Relaxed structures from a DFT study of GaMe3 adsorbed on α-cristobalite SiO2(101) with 4.9 Si-CH3 per nm²

They can include metastable forms and reference structures, such as a clean host or a free molecule. Learned potentials proposed many of the starting structures, and made any amorphous part.

A slab (C11GaH41O56Si32), relaxed in r2SCAN+rVV10 with the first 40 atoms held:
141
Lattice="12.8567 0 0 -2.0524 12.6918 0 0 0 30" pbc="T T F"
H 7.08 2.814 5
H 3.353 5.987 5
H -0.375 9.16 5
H 8.755 12.333 5
H 1.73 0.184 5.474
H 10.859 3.357 5.474
H 7.132 6.53 5.474
H 3.405 9.703 5.474
O 5.86 1.102 6.332
O 2.133 4.275 6.332
O 11.262 7.448 6.332
O 7.535 10.621 6.332
Si 6.589 2.542 6.355
Si 2.862 5.715 6.355
Si -0.866 8.888 6.355
Si 8.264 12.061 6.355
Si 2.254 0.294 6.843
O 9.267 0.518 6.773
Si 11.383 3.467 6.843
O 5.539 3.691 6.773
Si 7.656 6.64 6.843
O 1.812 6.864 6.773
Si 3.929 9.813 6.843
O 10.941 10.037 6.773
O 0 2.816 6.898
O 9.129 5.989 6.898
O 5.402 9.162 6.898
O 1.675 12.335 6.898
Si 5.232 0.017 7.345
O 2.383 1.84 7.29
Si 1.505 3.19 7.345
O 11.512 5.013 7.29
Si 10.634 6.363 7.345
O 7.785 8.186 7.29
Si 6.907 9.536 7.345
O 4.058 11.358 7.29
O 7.806 2.577 7.414
O 4.078 5.75 7.414
O 0.351 8.923 7.414
O 9.48 12.096 7.414
Si 9.103 1.72 7.846
Si 5.375 4.892 7.84
Si 1.648 8.066 7.841
Si 10.777 11.239 7.84
O 10.409 2.672 7.866
O 6.68 5.846 7.865
O 2.954 9.018 7.865
O -0.774 12.191 7.865
O 5.272 0.633 8.841
O 1.551 3.808 8.841
O 10.669 6.991 8.838
O 6.968 10.139 8.841
O 8.895 1.14 9.338
O 5.163 4.285 9.316
O 1.432 7.473 9.322
O 10.561 10.64 9.318
Si 4.739 0.37 10.341
O 0.251 2.108 10.342
Si 1.01 3.534 10.336
O 9.395 5.272 10.33
Si 10.136 6.708 10.335
Si 6.418 9.891 10.335
O 5.641 8.478 10.388
O 1.937 11.634 10.376
O 5.399 11.086 10.699
Si 9.529 1.283 10.817
O 3.709 1.536 10.765
O 7.272 3.767 10.83
Si 5.809 4.45 10.785
O -0.022 4.698 10.762
O 3.542 6.939 10.821
Si 2.08 7.623 10.792
O 9.097 7.86 10.788
O -0.18 10.114 10.816
Si -1.645 10.792 10.786
O 10.993 0.604 10.861
O 5.969 6.007 11.193
O 2.235 9.174 11.232
O -1.495 12.345 11.218
Si 12.498 0.989 11.345
O 9.674 2.83 11.278
Si 8.759 4.176 11.344
Si 5.03 7.325 11.35
O 5.955 0.41 11.411
O 2.214 3.558 11.419
O 11.348 6.734 11.408
O 7.622 9.919 11.417
Si 1.305 10.503 11.352
O 4.833 3.716 11.838
O 1.108 6.873 11.838
O 10.244 10.04 11.833
Si 5.211 12.233 11.833
O 8.558 0.526 11.867
Si 3.543 2.729 11.858
Si -0.187 5.895 11.85
Si 8.941 9.073 11.863
C 12.463 1.588 13.089
C 8.677 4.84 13.061
H 7.91 5.616 13.099
C 4.952 7.829 13.123
C 1.204 11.073 13.105
H 11.639 2.295 13.212
H 0.355 11.749 13.218
H 4.102 8.492 13.288
H 0.524 2.103 13.375
H 9.618 5.285 13.386
H 2.098 11.605 13.433
H 5.85 8.35 13.456
H 4.156 10.757 13.463
C 4.99 11.459 13.485
C 3.395 2.093 13.579
C -0.359 5.261 13.569
C 8.776 8.486 13.6
H 2.616 1.339 13.682
H 11.697 4.529 13.667
H 7.953 7.787 13.738
H 12.303 0.76 13.781
H 8.397 4.063 13.773
H 4.815 6.946 13.751
H 1.047 10.223 13.773
H 5.888 10.901 13.754
H 4.344 1.645 13.884
H 0.571 4.78 13.88
H 9.697 7.988 13.91
H 7.08 1.957 14.075
H 7.978 12.218 14.082
H 3.178 2.909 14.272
H -0.56 6.079 14.265
H 8.617 9.34 14.263
H 4.801 12.195 14.266
C 7.357 2.003 15.132
C 7.914 12.456 15.148
Ga 9.266 1.585 15.369
H 7.114 3.001 15.5
H 7.253 11.718 15.607
H 8.91 12.354 15.583
H 6.729 1.282 15.663
H 11.505 2.838 15.729
H 10.159 3.998 15.681
C 10.464 3.003 16.008
H 10.417 2.998 17.103

A slab (C11GaH41O56Si32), relaxed in r2SCAN+rVV10 with the first 40 atoms held:
141
Lattice="12.8567 0 0 -2.0524 12.6918 0 0 0 30" pbc="T T F"
H 7.08 2.814 5
H 3.353 5.987 5
H -0.375 9.16 5
H 8.755 12.333 5
H 1.73 0.184 5.474
H 10.859 3.357 5.474
H 7.132 6.53 5.474
H 3.405 9.703 5.474
O 5.86 1.102 6.332
O 2.133 4.275 6.332
O 11.262 7.448 6.332
O 7.535 10.621 6.332
Si 6.589 2.542 6.355
Si 2.862 5.715 6.355
Si -0.866 8.888 6.355
Si 8.264 12.061 6.355
Si 2.254 0.294 6.843
O 9.267 0.518 6.773
Si 11.383 3.467 6.843
O 5.539 3.691 6.773
Si 7.656 6.64 6.843
O 1.812 6.864 6.773
Si 3.929 9.813 6.843
O 10.941 10.037 6.773
O 0 2.816 6.898
O 9.129 5.989 6.898
O 5.402 9.162 6.898
O 1.675 12.335 6.898
Si 5.232 0.017 7.345
O 2.383 1.84 7.29
Si 1.505 3.19 7.345
O 11.512 5.013 7.29
Si 10.634 6.363 7.345
O 7.785 8.186 7.29
Si 6.907 9.536 7.345
O 4.058 11.358 7.29
O 7.806 2.577 7.414
O 4.078 5.75 7.414
O 0.351 8.923 7.414
O 9.48 12.096 7.414
Si 9.103 1.72 7.846
Si 5.375 4.893 7.84
Si 1.648 8.066 7.841
Si 10.777 11.239 7.84
O 10.409 2.671 7.865
O 6.68 5.846 7.865
O 2.954 9.018 7.865
O -0.774 12.191 7.865
O 5.271 0.632 8.841
O 1.552 3.809 8.841
O 10.669 6.989 8.839
O 6.967 10.14 8.841
O 8.896 1.139 9.338
O 5.164 4.285 9.316
O 1.434 7.473 9.324
O 10.561 10.638 9.318
Si 4.739 0.371 10.342
O 0.248 2.111 10.341
Si 1.009 3.535 10.335
O 9.389 5.278 10.339
Si 10.135 6.712 10.336
Si 6.418 9.893 10.336
O 5.641 8.481 10.39
O 1.937 11.634 10.379
O 5.4 11.09 10.701
Si 9.53 1.285 10.816
O 3.709 1.538 10.765
O 7.271 3.767 10.833
Si 5.809 4.451 10.785
O -0.022 4.702 10.759
O 3.542 6.941 10.825
Si 2.08 7.623 10.795
O 9.1 7.868 10.782
O -0.18 10.114 10.816
Si -1.645 10.793 10.785
O 10.993 0.604 10.861
O 5.97 6.008 11.193
O 2.234 9.174 11.235
O -1.492 12.347 11.212
Si 12.499 0.989 11.344
O 9.678 2.833 11.271
Si 8.758 4.176 11.348
O 5.956 0.413 11.411
O 2.212 3.558 11.42
O 11.349 6.738 11.407
Si 5.032 7.326 11.351
O 7.622 9.923 11.418
Si 1.304 10.504 11.355
O 4.831 3.718 11.837
Si -0.189 5.896 11.85
O 1.108 6.872 11.84
O 10.243 10.046 11.835
Si 5.212 12.237 11.834
O 8.559 0.53 11.868
Si 3.543 2.73 11.857
Si 8.941 9.077 11.861
C 12.471 1.582 13.089
C 8.679 4.821 13.074
C 4.958 7.831 13.124
C 1.2 11.073 13.108
H 11.646 2.286 13.222
H 7.848 5.526 13.151
H 0.346 11.745 13.221
H 4.117 8.508 13.287
H 0.533 2.097 13.371
H 9.589 5.342 13.373
H 2.091 11.61 13.436
H 5.863 8.337 13.46
H 4.148 10.775 13.472
C 4.99 11.467 13.488
C 3.398 2.094 13.579
C -0.37 5.256 13.566
C 8.776 8.477 13.594
H 2.62 1.339 13.685
H 11.676 4.534 13.656
H 7.978 7.746 13.716
H 12.316 0.75 13.779
H 8.495 4.015 13.787
H 4.804 6.95 13.752
H 1.047 10.222 13.775
H 5.883 10.898 13.754
H 4.348 1.645 13.88
H 0.553 4.761 13.877
H 9.711 8.011 13.912
H 7.096 1.962 14.135
H 7.984 12.2 14.086
H 3.183 2.909 14.273
H -0.563 6.072 14.265
H 8.577 9.32 14.261
H 4.815 12.205 14.27
C 7.386 1.992 15.19
C 7.93 12.427 15.155
Ga 9.294 1.558 15.401
H 7.155 2.988 15.573
H 7.269 11.686 15.611
H 8.928 12.315 15.58
H 6.76 1.27 15.719
H 11.542 2.803 15.716
H 10.2 3.966 15.738
C 10.511 2.964 16.033
H 10.501 2.933 17.128

A slab (C11GaH41O56Si32), relaxed in r2SCAN+rVV10 with the first 40 atoms held:
141
Lattice="12.8567 0 0 -2.0524 12.6918 0 0 0 30" pbc="T T F"
H 7.08 2.814 5
H 3.353 5.987 5
H -0.375 9.16 5
H 8.755 12.333 5
H 1.73 0.184 5.474
H 10.859 3.357 5.474
H 7.132 6.53 5.474
H 3.405 9.703 5.474
O 5.86 1.102 6.332
O 2.133 4.275 6.332
O 11.262 7.448 6.332
O 7.535 10.621 6.332
Si 6.589 2.542 6.355
Si 2.862 5.715 6.355
Si -0.866 8.888 6.355
Si 8.264 12.061 6.355
Si 2.254 0.294 6.843
O 9.267 0.518 6.773
Si 11.383 3.467 6.843
O 5.539 3.691 6.773
Si 7.656 6.64 6.843
O 1.812 6.864 6.773
Si 3.929 9.813 6.843
O 10.941 10.037 6.773
O 0 2.816 6.898
O 9.129 5.989 6.898
O 5.402 9.162 6.898
O 1.675 12.335 6.898
Si 5.232 0.017 7.345
O 2.383 1.84 7.29
Si 1.505 3.19 7.345
O 11.512 5.013 7.29
Si 10.634 6.363 7.345
O 7.785 8.186 7.29
Si 6.907 9.536 7.345
O 4.058 11.358 7.29
O 7.806 2.577 7.414
O 4.078 5.75 7.414
O 0.351 8.923 7.414
O 9.48 12.096 7.414
Si 9.103 1.719 7.842
Si 5.375 4.892 7.84
Si 1.649 8.066 7.842
Si 10.777 11.239 7.84
O 10.408 2.672 7.866
O 6.68 5.846 7.866
O 2.955 9.018 7.865
O -0.774 12.19 7.865
O 5.282 0.635 8.839
O 1.546 3.801 8.844
O 10.675 6.974 8.844
O 6.957 10.161 8.838
O 8.889 1.12 9.323
O 5.159 4.287 9.317
O 1.444 7.476 9.328
O 10.555 10.637 9.318
Si 4.743 0.348 10.332
Si 1.019 3.522 10.344
Si 10.149 6.692 10.344
O 5.676 8.44 10.324
Si 6.423 9.872 10.331
O 1.948 11.607 10.334
O 0.264 2.096 10.363
O 9.403 5.262 10.363
O 11.001 0.582 10.821
Si 9.537 1.259 10.794
O 3.707 1.508 10.761
O 7.278 3.755 10.812
Si 5.812 4.429 10.785
O -0.014 4.684 10.779
O 3.553 6.947 10.839
Si 2.085 7.622 10.801
O 9.109 7.847 10.78
O -0.179 10.103 10.796
Si -1.644 10.78 10.784
O 5.38 11.021 10.771
O 9.687 2.808 11.241
O 5.966 5.984 11.213
O -1.493 12.33 11.224
Si 12.491 0.97 11.347
Si 8.765 4.142 11.348
Si 5.056 7.324 11.32
O 2.231 9.168 11.259
Si 1.303 10.504 11.335
O 5.952 0.374 11.41
O 2.233 3.551 11.415
O 11.364 6.727 11.415
O 7.629 9.893 11.41
O 8.568 0.499 11.838
O 4.848 3.676 11.836
O 1.124 6.856 11.844
O 10.25 10.023 11.834
Si 3.549 2.7 11.856
Si -0.176 5.883 11.864
Si 8.95 9.053 11.858
Si 5.215 12.221 11.855
C 12.408 1.545 13.098
C 8.67 4.725 13.096
C 5.044 7.909 13.079
C 1.175 11.137 13.058
H 0.451 11.954 13.073
H 11.582 2.25 13.212
H 7.861 5.451 13.196
H 4.086 8.392 13.299
H 5.838 8.621 13.305
H 0.463 2.045 13.425
H 9.591 5.204 13.432
H 2.118 11.516 13.452
C 3.383 2.05 13.568
C -0.342 5.261 13.589
C 8.772 8.436 13.583
H 4.255 10.819 13.648
C 5.033 11.58 13.573
H 2.551 1.355 13.668
H 11.702 4.544 13.699
H 5.182 7.036 13.723
H 7.949 7.731 13.693
H 0.813 10.356 13.728
H 12.222 0.701 13.766
H 4.297 1.521 13.849
H 8.456 3.888 13.764
H 0.585 4.769 13.892
H 9.691 7.931 13.89
H 5.974 11.132 13.901
H 3.097 5.352 14.082
H 3.236 2.869 14.273
H -0.518 6.09 14.279
H 8.603 9.267 14.272
H 4.789 12.388 14.265
H 1.615 8.2 14.419
H 4.44 4.859 15.128
C 3.491 5.396 15.102
C 2.07 8.411 15.389
H 2.301 9.475 15.453
H 2.783 4.866 15.746
Ga 3.641 7.271 15.67
H 1.319 8.189 16.153
H 5.445 8.969 16.325
H 6.103 7.325 16.439
C 5.221 7.942 16.619
H 5.038 7.95 17.697

A slab (C11GaH41O56Si32), relaxed in r2SCAN+rVV10 with the first 40 atoms held:
141
Lattice="12.8567 0 0 -2.0524 12.6918 0 0 0 30" pbc="T T F"
H 7.08 2.814 5
H 3.353 5.987 5
H -0.375 9.16 5
H 8.755 12.333 5
H 1.73 0.184 5.474
H 10.859 3.357 5.474
H 7.132 6.53 5.474
H 3.405 9.703 5.474
O 5.86 1.102 6.332
O 2.133 4.275 6.332
O 11.262 7.448 6.332
O 7.535 10.621 6.332
Si 6.589 2.542 6.355
Si 2.862 5.715 6.355
Si -0.866 8.888 6.355
Si 8.264 12.061 6.355
Si 2.254 0.294 6.843
O 9.267 0.518 6.773
Si 11.383 3.467 6.843
O 5.539 3.691 6.773
Si 7.656 6.64 6.843
O 1.812 6.864 6.773
Si 3.929 9.813 6.843
O 10.941 10.037 6.773
O 0 2.816 6.898
O 9.129 5.989 6.898
O 5.402 9.162 6.898
O 1.675 12.335 6.898
Si 5.232 0.017 7.345
O 2.383 1.84 7.29
Si 1.505 3.19 7.345
O 11.512 5.013 7.29
Si 10.634 6.363 7.345
O 7.785 8.186 7.29
Si 6.907 9.536 7.345
O 4.058 11.358 7.29
O 7.806 2.577 7.414
O 4.078 5.75 7.414
O 0.351 8.923 7.414
O 9.48 12.096 7.414
Si 9.104 1.72 7.843
Si 5.374 4.893 7.84
Si 1.648 8.065 7.842
Si 10.777 11.238 7.84
O 10.409 2.672 7.865
O 6.681 5.844 7.865
O 2.953 9.018 7.865
O -0.775 12.191 7.866
O 5.274 0.628 8.844
O 1.555 3.815 8.838
O 10.683 6.983 8.839
O 6.949 10.149 8.844
O 8.899 1.13 9.329
O 5.151 4.291 9.317
O 1.435 7.466 9.323
O 10.561 10.634 9.318
Si 4.747 0.345 10.343
O 0.275 2.092 10.323
Si 1.022 3.525 10.331
O 9.406 5.258 10.332
Si 10.146 6.693 10.332
Si 6.421 9.867 10.343
O 5.667 8.44 10.359
O 1.95 11.606 10.362
O 11.008 0.601 10.84
Si 9.54 1.275 10.803
O 3.707 1.5 10.78
O 7.276 3.757 10.792
Si 5.81 4.434 10.783
O -0.022 4.672 10.772
O 3.548 6.928 10.822
Si 2.083 7.605 10.794
O 9.107 7.85 10.763
O -0.176 10.101 10.811
Si -1.642 10.774 10.786
O 5.387 11.027 10.78
O 5.961 5.983 11.224
O 2.232 9.153 11.242
O -1.49 12.328 11.217
Si 12.511 0.978 11.321
O 9.683 2.821 11.262
Si 8.756 4.158 11.334
Si 5.038 7.316 11.345
Si 1.31 10.488 11.347
O 5.962 0.38 11.414
O 2.228 3.546 11.41
O 11.355 6.72 11.409
O 7.635 9.895 11.415
O 8.578 0.506 11.845
O 4.849 3.675 11.833
O 1.115 6.843 11.837
O 10.251 10.019 11.835
Si 3.548 2.706 11.858
Si -0.186 5.875 11.854
Si 8.951 9.044 11.857
Si 5.225 12.227 11.864
C 12.496 1.569 13.077
C 8.622 4.797 13.054
H 7.908 5.621 13.061
C 4.96 7.895 13.095
C 1.215 11.073 13.094
H 4.134 8.6 13.21
H 0.402 11.795 13.194
H 11.547 2.072 13.286
H 0.446 2.266 13.307
H 5.873 8.397 13.415
H 2.133 11.556 13.429
H 9.567 5.166 13.455
C 3.37 2.089 13.583
H 11.703 4.481 13.649
C -0.37 5.236 13.573
C 8.787 8.395 13.569
C 5.059 11.606 13.588
H 12.609 0.697 13.729
H 2.55 1.379 13.691
H 8.247 4.021 13.722
H 7.958 7.696 13.672
H 4.242 10.894 13.702
H 4.779 7.053 13.767
H 9.704 7.87 13.85
H 1.004 10.236 13.764
H 4.29 1.589 13.893
H 0.568 4.783 13.902
H 5.984 11.107 13.888
H 8.469 11.706 14.037
H 3.194 2.919 14.271
H -0.609 6.048 14.264
H 8.638 9.214 14.274
H 4.892 12.437 14.278
H 9.039 1.862 14.36
H 9.807 11.213 15.092
C 8.853 11.743 15.06
C 9.463 2.054 15.349
H 9.68 3.118 15.446
Ga 11.035 0.92 15.651
H 8.143 11.202 15.692
H 8.691 1.804 16.084
H -0.042 2.624 16.351
H 0.623 0.984 16.476
C 12.59 1.595 16.638
H 12.381 1.598 17.711

A slab (C8H32O56Si32), relaxed in r2SCAN+rVV10 with the first 40 atoms held:
128
Lattice="12.8567 0 0 -2.0524 12.6918 0 0 0 26" pbc="T T F"
H 7.08 2.814 5
H 3.353 5.987 5
H -0.375 9.16 5
H 8.755 12.333 5
H 1.73 0.184 5.474
H 10.859 3.357 5.474
H 7.132 6.53 5.474
H 3.405 9.703 5.474
O 5.86 1.102 6.332
O 2.133 4.275 6.332
O 11.262 7.448 6.332
O 7.535 10.621 6.332
Si 6.589 2.542 6.355
Si 2.862 5.715 6.355
Si -0.866 8.888 6.355
Si 8.264 12.061 6.355
Si 2.254 0.294 6.843
O 9.267 0.518 6.773
Si 11.383 3.467 6.843
O 5.539 3.691 6.773
Si 7.656 6.64 6.843
O 1.812 6.864 6.773
Si 3.929 9.813 6.843
O 10.941 10.037 6.773
O 0 2.816 6.898
O 9.129 5.989 6.898
O 5.402 9.162 6.898
O 1.675 12.335 6.898
Si 5.232 0.017 7.345
O 2.383 1.84 7.29
Si 1.505 3.19 7.345
O 11.512 5.013 7.29
Si 10.634 6.363 7.345
O 7.785 8.186 7.29
Si 6.907 9.536 7.345
O 4.058 11.358 7.29
O 7.806 2.577 7.414
O 4.078 5.75 7.414
O 0.351 8.923 7.414
O 9.48 12.096 7.414
Si 9.103 1.72 7.841
Si 5.375 4.893 7.841
Si 1.648 8.066 7.841
Si 10.778 11.239 7.841
O 10.408 2.672 7.865
O 6.68 5.846 7.865
O 2.954 9.018 7.865
O -0.774 12.191 7.865
O 5.276 0.633 8.841
O 1.549 3.805 8.842
O 10.677 6.979 8.841
O 6.951 10.152 8.842
O 8.892 1.121 9.322
O 5.164 4.294 9.321
O 1.437 7.467 9.322
O 10.566 10.64 9.321
Si 4.744 0.363 10.34
Si 1.017 3.537 10.341
Si 10.146 6.709 10.34
Si 6.419 9.882 10.34
O 0.262 2.111 10.368
O 9.393 5.283 10.365
O 5.664 8.457 10.367
O 1.938 11.629 10.365
O 11.006 0.591 10.822
Si 9.543 1.273 10.79
O 3.712 1.529 10.766
O 7.279 3.764 10.819
Si 5.816 4.446 10.789
O -0.014 4.703 10.764
O 3.551 6.937 10.821
Si 2.089 7.619 10.79
O 9.114 7.874 10.768
O -0.175 10.11 10.819
Si -1.638 10.792 10.789
O 5.387 11.048 10.765
O 9.698 2.825 11.224
O 5.971 5.998 11.222
O 2.244 9.171 11.222
O -1.483 12.344 11.221
Si 12.495 0.98 11.348
Si 8.768 4.153 11.346
Si 5.04 7.326 11.347
Si 1.313 10.499 11.346
O 5.956 0.395 11.414
O 2.23 3.569 11.414
O 11.359 6.741 11.414
O 7.632 9.914 11.414
O 8.573 0.526 11.841
O 4.847 3.699 11.84
O 1.119 6.873 11.841
O 10.249 10.045 11.84
Si 3.549 2.725 11.854
Si -0.178 5.898 11.853
Si 8.951 9.071 11.854
Si 5.224 12.244 11.854
C 12.414 1.543 13.103
C 8.684 4.724 13.098
C 4.958 7.892 13.101
C 1.23 11.068 13.099
H 11.576 2.232 13.228
H 7.871 5.445 13.209
H 4.124 8.586 13.223
H 0.411 11.781 13.213
H 0.463 2.058 13.424
H 9.604 5.206 13.431
H 5.866 8.403 13.423
H 2.147 11.558 13.429
C 3.38 2.089 13.573
C -0.346 5.258 13.572
C 8.784 8.438 13.575
C 5.055 11.605 13.572
H 2.573 1.364 13.672
H 11.716 4.518 13.663
H 7.974 7.716 13.677
H 4.258 10.869 13.666
H 12.25 0.692 13.767
H 8.478 3.882 13.762
H 4.788 7.043 13.767
H 1.034 10.223 13.763
H 4.309 1.6 13.876
H 0.589 4.784 13.878
H 9.711 7.947 13.876
H 5.989 11.129 13.879
H 3.192 2.909 14.27
H -0.553 6.072 14.269
H 8.6 9.26 14.271
H 4.852 12.421 14.269
